Relaxed structures: Fd-3m C(110) on Pa-3 MgTe2(110)

8 cells of C(110) on 1 of MgTe2(110), with [001] along [001]; the film is strained by −1.1% and −1.1% in the plane and +0.2% along its normal. The learned potential PET-MAD placed the film on the substrate, for up to three pairs of terminations. DFT then relaxed up to 6 Å on each side of the interface, with the rest of the substrate held and the rest of the film rigid, and the same atoms of each slab alone.

The interface (C176H16Mg18Te36), relaxed in r2SCAN+rVV10:
246
Lattice="7.0431 0 0 0 9.9604 0 0 0 50.4" pbc="T T F"
Te 4.68 4.923 6.71
Te 4.367 8.888 7.784
Te 2.595 1.087 7.864
Mg 6.939 0.112 8.343
Mg 7.023 5.008 8.256
Te 2.855 5.048 8.813
Te 6.169 2.602 9.345
Mg 3.378 2.477 10.334
Mg 3.574 7.519 10.284
Te 6.234 6.386 10.543
Te 0.875 8.564 10.464
Te 0.774 2.488 11.597
Te 4.297 0.016 11.742
Mg 0 0 12.892
Te 4.319 3.852 12.892
Mg 0 4.98 12.892
Te 2.724 6.108 12.892
Te 2.724 0 14.019
Te 6.246 7.47 14.254
Te 6.246 1.362 15.382
Mg 3.522 2.49 15.382
Te 0.797 3.618 15.382
Mg 3.522 7.47 15.382
Te 0.797 7.47 16.509
Te 4.319 4.98 16.744
Mg 0 0 17.872
Te 2.724 1.128 17.872
Mg 0 4.98 17.872
Te 4.319 8.832 17.872
Te 2.724 4.98 19
Te 6.246 2.49 19.234
Mg 3.522 2.49 20.362
Te 6.246 6.342 20.362
Mg 3.522 7.47 20.362
Te 0.797 8.598 20.362
Te 0.797 2.49 21.49
Te 4.319 0 21.724
Mg 0 0 22.852
Te 4.319 3.852 22.852
Mg 0 4.98 22.852
Te 2.724 6.108 22.852
Te 2.713 9.942 23.97
Te 6.276 7.467 24.236
Mg 3.605 2.514 25.198
Mg 3.544 7.361 25.265
Te 6.324 1.343 25.418
Te 0.92 3.569 25.636
Te 0.81 7.298 26.541
Te 4.429 4.846 26.79
Te 4.266 9.332 27.359
Mg 6.686 4.561 28.472
Mg 6.754 9.233 28.498
Te 3.119 2.009 28.614
Te 3.13 6.902 28.636
C 1.173 4.451 30.102
C 1.192 9.429 30.118
C 5.529 0.708 30.203
C 1.961 0.758 30.166
C 4.716 1.956 30.214
C 1.958 3.174 30.183
C 5.523 3.214 30.21
C 1.968 5.719 30.198
C 5.521 5.677 30.223
C 4.72 6.93 30.236
C 1.969 8.142 30.177
C 5.533 8.174 30.207
C 4.796 4.445 30.315
C 4.787 9.42 30.266
C 1.168 1.964 30.352
C 1.193 6.937 30.38
C 2.911 0.715 31.435
C 6.442 0.709 31.436
C 3.778 1.954 31.445
C 2.906 3.196 31.441
C 6.448 3.205 31.434
C 0.289 4.446 31.408
C 3.745 4.448 31.396
C 6.448 5.686 31.441
C 2.91 8.171 31.447
C 6.443 8.185 31.441
C 0.288 9.43 31.409
C 3.759 9.421 31.392
C 0.236 1.957 31.466
C 2.907 5.699 31.45
C 0.235 6.936 31.467
C 3.785 6.937 31.457
C 2.024 0.709 32.703
C 5.549 0.704 32.703
C 1.148 1.956 32.728
C 4.671 1.955 32.706
C 2.023 3.204 32.705
C 5.551 3.206 32.701
C 1.144 4.448 32.698
C 4.67 4.442 32.706
C 2.025 5.691 32.71
C 5.549 5.681 32.705
C 1.149 6.937 32.731
C 4.676 6.935 32.713
C 2.024 8.185 32.707
C 5.55 8.19 32.705
C 1.144 9.428 32.699
C 4.67 9.428 32.705
C 2.906 0.712 33.968
C 6.427 0.712 33.968
C 0.265 1.957 33.968
C 3.787 1.957 33.968
C 2.906 3.202 33.968
C 6.427 3.202 33.968
C 0.265 4.447 33.968
C 3.787 4.447 33.968
C 2.906 5.692 33.968
C 6.427 5.692 33.968
C 0.265 6.937 33.968
C 3.787 6.937 33.968
C 2.906 8.182 33.968
C 6.427 8.182 33.968
C 0.265 9.427 33.968
C 3.787 9.427 33.968
C 2.026 0.712 35.229
C 5.548 0.712 35.229
C 1.145 1.957 35.229
C 4.667 1.957 35.229
C 2.026 3.202 35.229
C 5.548 3.202 35.229
C 1.145 4.447 35.229
C 4.667 4.447 35.229
C 2.026 5.692 35.229
C 5.548 5.692 35.229
C 1.145 6.937 35.229
C 4.667 6.937 35.229
C 2.026 8.182 35.229
C 5.548 8.182 35.229
C 1.145 9.427 35.229
C 4.667 9.427 35.229
C 2.906 0.712 36.49
C 6.427 0.712 36.49
C 0.265 1.957 36.491
C 3.787 1.957 36.491
C 2.906 3.202 36.49
C 6.427 3.202 36.49
C 0.265 4.447 36.491
C 3.787 4.447 36.491
C 2.906 5.692 36.49
C 6.427 5.692 36.49
C 0.265 6.937 36.491
C 3.787 6.937 36.491
C 2.906 8.182 36.49
C 6.427 8.182 36.49
C 0.265 9.427 36.491
C 3.787 9.427 36.491
C 2.026 0.712 37.752
C 5.548 0.712 37.752
C 1.145 1.957 37.752
C 4.667 1.957 37.752
C 2.026 3.202 37.752
C 5.548 3.202 37.752
C 1.145 4.447 37.752
C 4.667 4.447 37.752
C 2.026 5.692 37.752
C 5.548 5.692 37.752
C 1.145 6.937 37.752
C 4.667 6.937 37.752
C 2.026 8.182 37.752
C 5.548 8.182 37.752
C 1.145 9.427 37.752
C 4.667 9.427 37.752
C 2.906 0.712 39.013
C 6.427 0.712 39.013
C 0.265 1.957 39.013
C 3.787 1.957 39.013
C 2.906 3.202 39.013
C 6.427 3.202 39.013
C 0.265 4.447 39.013
C 3.787 4.447 39.013
C 2.906 5.692 39.013
C 6.427 5.692 39.013
C 0.265 6.937 39.013
C 3.787 6.937 39.013
C 2.906 8.182 39.013
C 6.427 8.182 39.013
C 0.265 9.427 39.013
C 3.787 9.427 39.013
C 2.027 0.711 40.27
C 5.548 0.711 40.27
C 1.145 1.956 40.269
C 4.667 1.956 40.269
C 2.027 3.201 40.27
C 5.548 3.201 40.27
C 1.145 4.447 40.269
C 4.667 4.447 40.269
C 2.027 5.692 40.27
C 5.548 5.692 40.27
C 1.145 6.937 40.269
C 4.667 6.937 40.269
C 2.027 8.182 40.27
C 5.548 8.182 40.27
C 1.145 9.427 40.269
C 4.667 9.427 40.269
C 2.909 0.711 41.527
C 6.431 0.711 41.527
C 0.264 1.956 41.527
C 3.786 1.956 41.527
C 2.909 3.201 41.527
C 6.431 3.201 41.527
C 0.264 4.446 41.527
C 3.786 4.446 41.527
C 2.909 5.691 41.527
C 6.431 5.691 41.527
C 0.264 6.936 41.527
C 3.786 6.936 41.527
C 2.909 8.181 41.527
C 6.431 8.181 41.527
C 0.264 9.427 41.527
C 3.786 9.427 41.527
C 2.012 0.711 42.76
C 5.534 0.711 42.76
C 1.163 1.956 42.76
C 4.684 1.956 42.76
C 2.012 3.201 42.76
C 5.534 3.201 42.76
C 1.163 4.446 42.76
C 4.684 4.446 42.76
C 2.012 5.691 42.76
C 5.534 5.691 42.76
C 1.163 6.936 42.76
C 4.684 6.936 42.76
C 2.012 8.181 42.76
C 5.534 8.181 42.76
C 1.163 9.426 42.76
C 4.684 9.426 42.76
H 2.618 0.711 43.667
H 6.139 0.711 43.667
H 0.56 1.956 43.669
H 4.081 1.956 43.669
H 2.618 3.201 43.667
H 6.139 3.201 43.667
H 0.56 4.446 43.669
H 4.081 4.446 43.669
H 2.618 5.691 43.667
H 6.139 5.691 43.667
H 0.56 6.936 43.669
H 4.081 6.936 43.669
H 2.618 8.181 43.667
H 6.139 8.181 43.667
H 0.56 9.426 43.669
H 4.081 9.426 43.669

The strained slab of Fd-3m C(110) alone (C176H16), relaxed in r2SCAN+rVV10:
192
Lattice="7.0431 0 0 0 9.9604 0 0 0 26.88" pbc="T T F"
C 1.992 0.738 6.783
C 5.513 0.738 6.782
C 1.309 1.983 6.783
C 4.831 1.983 6.782
C 1.993 3.227 6.782
C 5.515 3.228 6.783
C 1.311 4.473 6.782
C 4.832 4.473 6.782
C 1.994 5.718 6.782
C 5.516 5.718 6.781
C 1.311 6.964 6.782
C 4.833 6.963 6.781
C 1.995 8.209 6.782
C 5.516 8.208 6.781
C 1.309 9.453 6.782
C 4.831 9.453 6.781
C 3.004 0.738 7.853
C 6.526 0.738 7.851
C 0.296 1.983 7.853
C 3.818 1.983 7.852
C 3.005 3.229 7.853
C 6.526 3.229 7.853
C 0.298 4.473 7.851
C 3.82 4.473 7.852
C 3.006 5.718 7.852
C 6.527 5.718 7.852
C 0.298 6.962 7.851
C 3.821 6.962 7.851
C 3.007 8.208 7.852
C 6.528 8.208 7.851
C 0.297 9.454 7.852
C 3.818 9.454 7.851
C 2.087 0.736 9.145
C 5.611 0.735 9.144
C 1.215 1.983 9.144
C 4.735 1.98 9.143
C 2.088 3.23 9.144
C 5.609 3.227 9.145
C 1.213 4.475 9.143
C 4.736 4.474 9.144
C 2.09 5.719 9.144
C 5.611 5.72 9.144
C 1.213 6.963 9.143
C 4.735 6.965 9.144
C 2.091 8.206 9.143
C 5.612 8.209 9.143
C 1.214 9.45 9.144
C 4.734 9.452 9.143
C 2.972 0.737 10.399
C 6.494 0.737 10.399
C 0.332 1.982 10.4
C 3.853 1.982 10.4
C 2.972 3.227 10.399
C 6.494 3.227 10.399
C 0.332 4.472 10.4
C 3.853 4.472 10.4
C 2.972 5.717 10.399
C 6.494 5.717 10.399
C 0.332 6.962 10.4
C 3.853 6.962 10.4
C 2.972 8.207 10.399
C 6.494 8.207 10.399
C 0.332 9.452 10.4
C 3.853 9.452 10.4
C 2.092 0.737 11.661
C 5.614 0.737 11.661
C 1.212 1.982 11.661
C 4.733 1.982 11.661
C 2.092 3.227 11.661
C 5.614 3.227 11.661
C 1.212 4.472 11.661
C 4.733 4.472 11.661
C 2.092 5.717 11.661
C 5.614 5.717 11.661
C 1.212 6.962 11.661
C 4.733 6.962 11.661
C 2.092 8.207 11.661
C 5.614 8.207 11.661
C 1.212 9.452 11.661
C 4.733 9.452 11.661
C 2.972 0.737 12.922
C 6.494 0.737 12.922
C 0.332 1.982 12.922
C 3.853 1.982 12.922
C 2.972 3.227 12.922
C 6.494 3.227 12.922
C 0.332 4.472 12.922
C 3.853 4.472 12.922
C 2.972 5.717 12.922
C 6.494 5.717 12.922
C 0.332 6.962 12.922
C 3.853 6.962 12.922
C 2.972 8.207 12.922
C 6.494 8.207 12.922
C 0.332 9.452 12.922
C 3.853 9.452 12.922
C 2.092 0.737 14.184
C 5.614 0.737 14.184
C 1.212 1.982 14.184
C 4.733 1.982 14.184
C 2.092 3.227 14.184
C 5.614 3.227 14.184
C 1.212 4.472 14.184
C 4.733 4.472 14.184
C 2.092 5.717 14.184
C 5.614 5.717 14.184
C 1.212 6.962 14.184
C 4.733 6.962 14.184
C 2.092 8.207 14.184
C 5.614 8.207 14.184
C 1.212 9.452 14.184
C 4.733 9.452 14.184
C 2.972 0.737 15.445
C 6.494 0.737 15.445
C 0.332 1.982 15.445
C 3.853 1.982 15.445
C 2.972 3.227 15.445
C 6.494 3.227 15.445
C 0.332 4.472 15.445
C 3.853 4.472 15.445
C 2.972 5.717 15.445
C 6.494 5.717 15.445
C 0.332 6.962 15.445
C 3.853 6.962 15.445
C 2.972 8.207 15.445
C 6.494 8.207 15.445
C 0.332 9.452 15.445
C 3.853 9.452 15.445
C 2.093 0.736 16.701
C 5.615 0.736 16.701
C 1.212 1.981 16.701
C 4.733 1.981 16.701
C 2.093 3.226 16.701
C 5.615 3.226 16.701
C 1.212 4.471 16.701
C 4.733 4.471 16.701
C 2.093 5.717 16.701
C 5.615 5.717 16.701
C 1.212 6.962 16.701
C 4.733 6.962 16.701
C 2.093 8.207 16.701
C 5.615 8.207 16.701
C 1.212 9.452 16.701
C 4.733 9.452 16.701
C 2.976 0.736 17.958
C 6.497 0.736 17.958
C 0.331 1.981 17.959
C 3.852 1.981 17.959
C 2.976 3.226 17.958
C 6.497 3.226 17.958
C 0.331 4.471 17.959
C 3.852 4.471 17.959
C 2.976 5.716 17.958
C 6.497 5.716 17.958
C 0.331 6.961 17.959
C 3.852 6.961 17.959
C 2.976 8.207 17.958
C 6.497 8.207 17.958
C 0.331 9.452 17.959
C 3.852 9.452 17.959
C 2.079 0.736 19.192
C 5.6 0.736 19.192
C 1.229 1.981 19.192
C 4.751 1.981 19.192
C 2.079 3.226 19.192
C 5.6 3.226 19.192
C 1.229 4.471 19.192
C 4.751 4.471 19.192
C 2.079 5.716 19.192
C 5.6 5.716 19.192
C 1.229 6.961 19.192
C 4.751 6.961 19.192
C 2.079 8.206 19.192
C 5.6 8.206 19.192
C 1.229 9.451 19.192
C 4.751 9.451 19.192
H 2.684 0.736 20.099
H 6.206 0.736 20.099
H 0.626 1.981 20.101
H 4.148 1.981 20.101
H 2.684 3.226 20.099
H 6.206 3.226 20.099
H 0.626 4.471 20.101
H 4.148 4.471 20.101
H 2.684 5.716 20.099
H 6.206 5.716 20.099
H 0.626 6.961 20.101
H 4.148 6.961 20.101
H 2.684 8.206 20.099
H 6.206 8.206 20.099
H 0.626 9.451 20.101
H 4.148 9.451 20.101
